Relaxed structures: P63mc CdS(10-10) on P21 Te2O5(100)

4 cells of CdS(10-10) on 3 of Te2O5(100), with [1-21-3] along [001]; the film is strained by +2.1% and −3.2% in the plane and +0.8% along its normal. The learned potential PET-MAD placed the film on the substrate, for up to three pairs of terminations. DFT then relaxed up to 6 Å on each side of the interface, with the rest of the substrate held and the rest of the film rigid, and the same atoms of each slab alone.

The interface (48 Cd, 120 O, 48 S and 48 Te atoms), relaxed in r2SCAN+rVV10:
264
Lattice="0 7.9026 0 -14.0423 0 0 0 0 56" pbc="T T F"
O -11.747 4.751 6.858
O -7.066 4.751 6.858
O -2.385 4.751 6.858
O -13.232 2.86 8.121
O -8.551 2.86 8.121
O -3.87 2.86 8.121
Te -12.197 4.409 8.549
Te -7.516 4.409 8.549
Te -2.836 4.409 8.549
O -11.296 6.081 9.091
O -6.616 6.081 9.091
O -1.935 6.081 9.091
Te -9.422 1.364 9.155
Te -4.742 1.364 9.155
Te -0.061 1.364 9.155
O -12.449 0.471 9.26
O -7.768 0.471 9.26
O -3.087 0.471 9.26
O -11.009 3.404 9.685
O -6.329 3.404 9.685
O -1.648 3.404 9.685
O -13.425 5 9.966
O -8.745 5 9.966
O -4.064 5 9.966
O -10.131 0.094 10.684
O -5.451 0.094 10.684
O -0.77 0.094 10.684
O -13.584 2.379 10.732
O -8.903 2.379 10.732
O -4.222 2.379 10.732
Te -11.758 7.048 10.681
Te -7.077 7.048 10.681
Te -2.396 7.048 10.681
Te -9.872 3.946 11.241
Te -5.192 3.946 11.241
Te -0.511 3.946 11.241
O -10.744 5.524 11.703
O -6.063 5.524 11.703
O -1.383 5.524 11.703
O -10.964 2.778 12.329
O -6.283 2.778 12.329
O -1.602 2.778 12.329
O -13.286 4.254 12.65
O -8.606 4.254 12.65
O -3.925 4.254 12.65
O -13.058 1.481 13.328
O -8.377 1.481 13.328
O -3.696 1.481 13.328
Te -12.207 3.074 13.766
Te -7.526 3.074 13.766
Te -2.845 3.074 13.766
O -11.264 4.661 14.268
O -6.583 4.661 14.268
O -1.902 4.661 14.268
O -12.39 6.994 14.437
O -7.709 6.994 14.437
O -3.029 6.994 14.437
Te -14.033 7.883 14.352
Te -9.352 7.883 14.352
Te -4.672 7.883 14.352
O -10.978 2.071 14.908
O -6.297 2.071 14.908
O -1.616 2.071 14.908
O -13.318 3.552 15.297
O -8.637 3.552 15.297
O -3.957 3.552 15.297
O -10.05 6.532 15.768
O -5.369 6.532 15.768
O -0.688 6.532 15.768
O -13.604 0.962 15.937
O -8.923 0.962 15.937
O -4.242 0.962 15.937
Te -11.693 5.642 15.853
Te -7.012 5.642 15.853
Te -2.331 5.642 15.853
Te -9.866 2.549 16.439
Te -5.185 2.549 16.439
Te -0.505 2.549 16.439
O -10.717 4.142 16.877
O -6.036 4.142 16.877
O -1.356 4.142 16.877
O -10.992 1.407 17.504
O -6.311 1.407 17.504
O -1.63 1.407 17.504
O -13.332 2.811 17.884
O -8.651 2.811 17.884
O -3.97 2.811 17.884
O -13.058 0.075 18.511
O -8.377 0.075 18.511
O -3.696 0.075 18.511
Te -12.207 1.668 18.95
Te -7.526 1.668 18.95
Te -2.845 1.668 18.95
O -11.264 3.255 19.451
O -6.583 3.255 19.451
O -1.902 3.255 19.451
Te -14.033 6.478 19.535
Te -9.352 6.478 19.535
Te -4.672 6.478 19.535
O -12.39 5.588 19.62
O -7.709 5.588 19.62
O -3.029 5.588 19.62
O -10.978 0.666 20.091
O -6.297 0.666 20.091
O -1.616 0.666 20.091
O -13.318 2.146 20.48
O -8.637 2.146 20.48
O -3.957 2.146 20.48
Te -11.693 4.237 21.037
Te -7.012 4.237 21.037
Te -2.331 4.237 21.037
O -10.05 5.126 20.951
O -5.369 5.126 20.951
O -0.688 5.126 20.951
O -13.604 7.459 21.12
O -8.923 7.459 21.12
O -4.242 7.459 21.12
Te -9.866 1.143 21.622
Te -5.185 1.143 21.622
Te -0.505 1.143 21.622
O -10.717 2.736 22.061
O -6.036 2.736 22.061
O -1.356 2.736 22.061
O -6.29 0 22.747
O -1.597 7.861 22.686
O -10.948 0.019 22.773
O -3.941 1.441 23.033
O -8.613 1.468 23.015
O -13.333 1.406 23.098
O -13.036 6.593 23.737
O -8.417 6.613 23.732
O -3.754 6.655 23.659
Te -7.58 0.316 24.137
Te -2.821 0.29 24.098
Te -12.209 0.278 24.205
O -1.906 1.878 24.587
O -3.124 4.196 24.561
Te -4.743 5.101 24.605
O -11.276 1.861 24.722
O -6.591 1.867 24.653
O -12.459 4.106 24.747
Te -0.036 5.073 24.747
O -7.838 4.181 24.792
Te -9.449 5.153 24.814
O -6.459 7.16 25.412
O -1.699 7.167 25.351
O -11.045 7.195 25.467
O -3.991 0.828 25.608
O -8.753 0.855 25.587
O -13.37 0.795 25.767
O -5.427 3.777 26.044
O -0.8 3.756 26.133
Te -7.064 2.891 26.22
Te -2.467 2.882 26.162
O -10.146 3.815 26.218
O -4.312 6.061 26.223
Te -11.779 2.894 26.264
O -13.639 6.003 26.319
O -8.946 6.102 26.408
Te -5.16 7.743 26.7
Te -0.582 7.718 26.871
Te -9.807 7.768 26.914
O -6.073 1.385 27.247
O -1.684 1.389 27.161
O -10.794 1.443 27.364
O -8.511 0.204 28.173
O -11.003 6.75 28.197
O -4.516 7.439 28.369
S -3.61 3.289 29.425
S -7.072 5.188 29.411
S -0.013 1.391 29.623
Cd -9.375 1.405 29.782
S -10.782 7.059 29.819
Cd -5.996 7.337 30.045
Cd -2.72 5.4 30.164
Cd -12.953 3.447 30.26
Cd -5.744 3.544 30.746
Cd -2.263 1.664 30.755
Cd -9.064 5.414 30.809
S -10.563 3.314 30.872
S -0.262 5.39 30.924
S -7.144 1.417 31.002
Cd -13.005 7.558 31.002
S -3.633 7.432 31.159
S -1.822 2.366 33.234
S -5.355 4.306 33.218
S -8.86 6.306 33.216
S -12.325 0.43 33.3
Cd -7.542 0.587 33.342
Cd -11.006 2.615 33.3
Cd -0.544 4.539 33.35
Cd -4.071 6.462 33.433
S -5.326 0.422 34.543
Cd -0.499 0.622 34.523
S -8.836 2.398 34.543
Cd -4.009 2.598 34.523
S -12.347 4.373 34.543
Cd -7.52 4.574 34.523
S -1.815 6.349 34.543
Cd -11.03 6.549 34.523
S -0.059 1.408 36.897
Cd -9.277 1.612 36.916
S -3.569 3.384 36.897
Cd -12.787 3.588 36.916
S -7.08 5.36 36.897
Cd -2.256 5.563 36.916
S -10.591 7.335 36.897
Cd -5.766 7.539 36.916
Cd -2.254 1.61 38.144
Cd -5.764 3.586 38.144
Cd -9.275 5.561 38.144
Cd -12.786 7.537 38.144
S -7.081 1.41 38.164
S -10.592 3.386 38.164
S -0.06 5.361 38.164
S -3.571 7.337 38.164
S -12.346 0.42 40.518
Cd -7.521 0.624 40.537
S -1.814 2.396 40.518
Cd -11.032 2.6 40.537
S -5.325 4.372 40.518
Cd -0.5 4.575 40.537
S -8.835 6.347 40.518
Cd -4.011 6.551 40.537
S -5.326 0.422 41.785
Cd -0.499 0.622 41.765
S -8.836 2.398 41.785
Cd -4.009 2.598 41.765
S -12.347 4.373 41.785
Cd -7.52 4.574 41.765
S -1.815 6.349 41.785
Cd -11.03 6.549 41.765
S -0.059 1.408 44.139
S -3.569 3.384 44.139
S -7.08 5.36 44.139
S -10.591 7.335 44.139
Cd -9.277 1.612 44.158
Cd -12.787 3.588 44.158
Cd -2.256 5.563 44.158
Cd -5.766 7.539 44.158
Cd -2.283 1.564 45.313
Cd -5.793 3.54 45.313
Cd -9.304 5.516 45.313
Cd -12.814 7.491 45.313
S -7.103 1.367 45.44
S -10.614 3.342 45.44
S -0.082 5.318 45.44
S -3.592 7.294 45.44
S -12.39 0.351 47.717
S -1.858 2.327 47.717
S -5.369 4.303 47.717
S -8.88 6.278 47.717
Cd -7.531 0.593 47.88
Cd -11.042 2.569 47.88
Cd -0.51 4.545 47.88
Cd -4.021 6.52 47.88
Cd -0.743 0.199 48.39
Cd -4.253 2.175 48.39
Cd -7.764 4.151 48.39
Cd -11.274 6.126 48.39
S -5.425 0.23 49.172
S -8.935 2.206 49.172
S -12.446 4.181 49.172
S -1.914 6.157 49.172

The strained slab of P63mc CdS(10-10) alone (48 Cd and 48 S atoms), relaxed in r2SCAN+rVV10:
96
Lattice="0 7.9026 0 -14.0423 0 0 0 0 33.6" pbc="T T F"
S -0.194 1.246 6.971
S -3.705 3.221 6.971
S -7.215 5.194 6.971
S -10.724 7.175 6.97
Cd -9.555 1.218 7.749
Cd -13.066 3.192 7.752
Cd -2.534 5.166 7.752
Cd -6.045 7.139 7.751
Cd -2.303 1.604 8.258
Cd -5.814 3.577 8.26
Cd -9.324 5.555 8.257
Cd -12.834 7.532 8.258
S -7.162 1.361 8.423
S -10.672 3.34 8.423
S -0.141 5.315 8.423
S -3.651 7.289 8.423
S -12.405 0.398 10.704
S -1.873 2.371 10.704
S -5.384 4.349 10.705
S -8.896 6.323 10.704
Cd -7.589 0.596 10.826
Cd -11.099 2.574 10.825
Cd -0.567 4.547 10.825
Cd -4.078 6.524 10.825
S -5.364 0.442 12.001
Cd -0.537 0.642 11.982
S -8.875 2.417 12.001
Cd -4.048 2.618 11.982
S -12.386 4.393 12.001
Cd -7.558 4.593 11.982
S -1.854 6.369 12.001
Cd -11.069 6.569 11.982
S -0.097 1.428 14.355
Cd -9.315 1.632 14.374
S -3.608 3.403 14.355
Cd -12.826 3.607 14.374
S -7.119 5.379 14.355
Cd -2.294 5.583 14.374
S -10.629 7.355 14.355
Cd -5.804 7.559 14.374
S -7.12 1.429 15.622
Cd -2.292 1.63 15.602
S -10.63 3.405 15.622
Cd -5.803 3.606 15.602
S -0.099 5.381 15.622
Cd -9.313 5.581 15.602
S -3.609 7.356 15.622
Cd -12.824 7.557 15.602
S -12.384 0.44 17.976
Cd -7.56 0.644 17.995
S -1.853 2.416 17.976
Cd -11.07 2.619 17.995
S -5.363 4.391 17.976
Cd -0.539 4.595 17.995
S -8.874 6.367 17.976
Cd -4.049 6.571 17.995
S -5.364 0.442 19.243
Cd -0.537 0.642 19.224
S -8.875 2.417 19.243
Cd -4.048 2.618 19.224
S -12.386 4.393 19.243
Cd -7.558 4.593 19.224
S -1.854 6.369 19.243
Cd -11.069 6.569 19.224
S -0.097 1.428 21.597
Cd -9.315 1.632 21.616
S -3.608 3.403 21.597
Cd -12.826 3.607 21.616
S -7.119 5.379 21.597
Cd -2.294 5.583 21.616
S -10.629 7.355 21.597
Cd -5.804 7.559 21.616
Cd -2.321 1.584 22.772
Cd -5.832 3.56 22.772
Cd -9.342 5.535 22.772
Cd -12.853 7.511 22.772
S -7.141 1.386 22.899
S -10.652 3.362 22.899
S -0.12 5.338 22.899
S -3.631 7.313 22.899
S -12.428 0.371 25.175
S -1.897 2.346 25.175
S -5.407 4.322 25.175
S -8.918 6.298 25.175
Cd -7.57 0.613 25.338
Cd -11.08 2.588 25.338
Cd -0.548 4.564 25.338
Cd -4.059 6.54 25.338
Cd -0.781 0.219 25.848
Cd -4.292 2.195 25.848
Cd -7.802 4.17 25.848
Cd -11.313 6.146 25.848
S -5.463 0.25 26.63
S -8.974 2.225 26.63
S -12.484 4.201 26.63
S -1.952 6.177 26.63

The interface (48 Cd, 120 O, 48 S and 48 Te atoms), relaxed in r2SCAN+rVV10:
264
Lattice="0 7.9026 0 -14.0423 0 0 0 0 56" pbc="T T F"
O -12.338 5.208 7.055
O -7.658 5.208 7.055
O -2.977 5.208 7.055
O -13.115 2.917 8.246
O -8.434 2.917 8.246
O -3.753 2.917 8.246
Te -12.245 4.562 8.713
Te -7.564 4.562 8.713
Te -2.884 4.562 8.713
Te -13.951 1.402 9.268
Te -9.271 1.402 9.268
Te -4.59 1.402 9.268
O -11.213 6.149 9.27
O -6.532 6.149 9.27
O -1.852 6.149 9.27
O -12.262 0.601 9.434
O -7.582 0.601 9.434
O -2.901 0.601 9.434
O -10.952 3.527 9.737
O -6.271 3.527 9.737
O -1.591 3.527 9.737
O -13.393 5.089 10.175
O -8.712 5.089 10.175
O -4.031 5.089 10.175
O -9.945 0.105 10.808
O -5.264 0.105 10.808
O -0.583 0.105 10.808
O -13.556 2.457 10.849
O -8.875 2.457 10.849
O -4.194 2.457 10.849
Te -11.617 7.148 10.852
Te -6.937 7.148 10.852
Te -2.256 7.148 10.852
Te -9.877 3.996 11.367
Te -5.196 3.996 11.367
Te -0.515 3.996 11.367
O -10.739 5.565 11.879
O -6.058 5.565 11.879
O -1.377 5.565 11.879
O -10.989 2.798 12.407
O -6.308 2.798 12.407
O -1.627 2.798 12.407
O -13.309 4.26 12.8
O -8.628 4.26 12.8
O -3.948 4.26 12.8
O -13.058 1.481 13.441
O -8.377 1.481 13.441
O -3.696 1.481 13.441
Te -12.207 3.074 13.88
Te -7.526 3.074 13.88
Te -2.845 3.074 13.88
O -11.264 4.661 14.381
O -6.583 4.661 14.381
O -1.902 4.661 14.381
Te -14.033 7.883 14.465
Te -9.352 7.883 14.465
Te -4.672 7.883 14.465
O -12.39 6.994 14.55
O -7.709 6.994 14.55
O -3.029 6.994 14.55
O -10.978 2.071 15.021
O -6.297 2.071 15.021
O -1.616 2.071 15.021
O -13.318 3.552 15.41
O -8.637 3.552 15.41
O -3.957 3.552 15.41
O -10.05 6.532 15.881
O -5.369 6.532 15.881
O -0.688 6.532 15.881
Te -11.693 5.642 15.967
Te -7.012 5.642 15.967
Te -2.331 5.642 15.967
O -13.604 0.962 16.05
O -8.923 0.962 16.05
O -4.242 0.962 16.05
Te -9.866 2.549 16.552
Te -5.185 2.549 16.552
Te -0.505 2.549 16.552
O -10.717 4.142 16.991
O -6.036 4.142 16.991
O -1.356 4.142 16.991
O -10.992 1.407 17.617
O -6.311 1.407 17.617
O -1.63 1.407 17.617
O -13.332 2.811 17.998
O -8.651 2.811 17.998
O -3.97 2.811 17.998
O -13.058 0.075 18.624
O -8.377 0.075 18.624
O -3.696 0.075 18.624
Te -12.207 1.668 19.063
Te -7.526 1.668 19.063
Te -2.845 1.668 19.063
O -11.264 3.255 19.565
O -6.583 3.255 19.565
O -1.902 3.255 19.565
Te -14.033 6.478 19.648
Te -9.352 6.478 19.648
Te -4.672 6.478 19.648
O -12.39 5.588 19.734
O -7.709 5.588 19.734
O -3.029 5.588 19.734
O -10.978 0.666 20.205
O -6.297 0.666 20.205
O -1.616 0.666 20.205
O -13.318 2.146 20.594
O -8.637 2.146 20.594
O -3.957 2.146 20.594
Te -11.693 4.237 21.15
Te -7.012 4.237 21.15
Te -2.331 4.237 21.15
O -10.05 5.126 21.064
O -5.369 5.126 21.064
O -0.688 5.126 21.064
O -13.604 7.459 21.234
O -8.923 7.459 21.234
O -4.242 7.459 21.234
Te -9.866 1.143 21.735
Te -5.185 1.143 21.735
Te -0.505 1.143 21.735
O -10.717 2.736 22.174
O -6.036 2.736 22.174
O -1.356 2.736 22.174
O -11.001 7.876 22.756
O -1.636 7.874 22.782
O -6.278 0.004 22.867
O -13.338 1.4 23.212
O -8.664 1.376 23.22
O -3.949 1.447 23.152
O -13.061 6.565 23.732
O -3.734 6.562 23.736
O -8.322 6.564 23.834
Te -12.183 0.222 24.22
Te -2.894 0.245 24.207
Te -7.511 0.258 24.324
O -1.816 1.74 24.726
O -11.242 1.796 24.749
O -3.041 4.098 24.739
Te -13.985 4.977 24.703
O -6.57 1.845 24.788
O -12.33 4.114 24.792
O -7.716 4.163 24.795
Te -9.342 5.087 24.821
Te -4.674 5.062 24.823
O -1.702 7.021 25.349
O -10.932 7.138 25.329
O -6.287 7.168 25.554
O -3.964 0.739 25.74
O -13.279 0.686 25.861
O -8.63 0.698 25.878
O -0.652 3.647 26.104
Te -2.348 2.843 26.214
O -10.028 3.717 26.239
O -5.342 3.698 26.227
Te -11.668 2.824 26.312
Te -7.038 2.889 26.322
O -13.565 5.982 26.269
O -4.108 5.985 26.377
O -8.886 6.005 26.463
Te -0.571 7.543 26.766
Te -9.949 7.563 26.975
Te -5.114 7.582 27.057
O -1.494 1.194 27.351
O -10.677 1.36 27.358
O -6.245 1.466 27.491
O -6.352 6.04 27.943
O -11.183 6.539 27.912
O -0.937 6.687 28.317
S -2.014 3.679 29.257
S -5.857 5.327 29.328
S -8.782 7.707 29.282
S -12.805 1.469 29.458
Cd -6.766 2.751 29.459
Cd -10.206 5.479 29.538
Cd -2.736 1.397 29.667
Cd -13.72 7.179 30.088
Cd -10.535 1.367 30.408
S -8.999 3.466 30.467
Cd -3.44 5.276 30.474
Cd -13.966 3.321 30.623
S -5.221 1.327 30.742
Cd -6.712 7.185 30.832
S -12.369 5.285 30.884
S -2.077 7.347 30.975
S -10.815 0.624 32.934
Cd -8.74 4.17 32.945
S -3.872 4.534 32.936
S -0.337 2.561 33.049
Cd -5.132 2.348 33.089
S -7.424 6.391 33.079
Cd -1.613 0.427 33.228
Cd -12.117 6.363 33.166
Cd -8.68 0.332 34.279
S -3.853 0.532 34.299
Cd -12.19 2.307 34.279
S -7.363 2.508 34.299
Cd -1.659 4.283 34.279
S -10.874 4.483 34.299
Cd -5.169 6.259 34.279
S -0.342 6.459 34.299
Cd -3.412 1.318 36.672
S -12.63 1.522 36.653
Cd -6.923 3.293 36.672
S -2.099 3.497 36.653
Cd -10.434 5.269 36.672
S -5.609 5.473 36.653
Cd -13.944 7.245 36.672
S -9.12 7.448 36.653
Cd -10.435 1.32 37.901
S -5.608 1.52 37.92
Cd -13.946 3.295 37.901
S -9.118 3.495 37.92
Cd -3.414 5.271 37.901
S -12.629 5.471 37.92
Cd -6.925 7.247 37.901
S -2.097 7.447 37.92
Cd -1.657 0.33 40.294
S -10.875 0.534 40.274
Cd -5.168 2.306 40.294
S -0.343 2.509 40.274
Cd -8.678 4.281 40.294
S -3.854 4.485 40.274
Cd -12.189 6.257 40.294
S -7.364 6.461 40.274
Cd -8.68 0.332 41.522
S -3.853 0.532 41.541
Cd -12.19 2.307 41.522
S -7.363 2.508 41.541
Cd -1.659 4.283 41.522
S -10.874 4.483 41.541
Cd -5.169 6.259 41.522
S -0.342 6.459 41.541
Cd -3.412 1.318 43.914
S -12.63 1.522 43.895
Cd -6.923 3.293 43.914
S -2.099 3.497 43.895
Cd -10.434 5.269 43.914
S -5.609 5.473 43.895
Cd -13.944 7.245 43.914
S -9.12 7.448 43.895
Cd -10.406 1.365 45.07
Cd -13.917 3.341 45.07
Cd -3.385 5.317 45.07
Cd -6.896 7.292 45.07
S -5.586 1.563 45.197
S -9.097 3.539 45.197
S -12.607 5.514 45.197
S -2.076 7.49 45.197
S -10.831 0.603 47.473
S -0.299 2.579 47.473
S -3.81 4.554 47.473
S -7.32 6.53 47.473
Cd -1.647 0.361 47.636
Cd -5.158 2.337 47.636
Cd -8.668 4.312 47.636
Cd -12.179 6.288 47.636
Cd -8.436 0.755 48.146
Cd -11.946 2.73 48.146
Cd -1.415 4.706 48.146
Cd -4.925 6.682 48.146
S -3.754 0.724 48.928
S -7.264 2.7 48.928
S -10.775 4.676 48.928
S -0.243 6.651 48.928
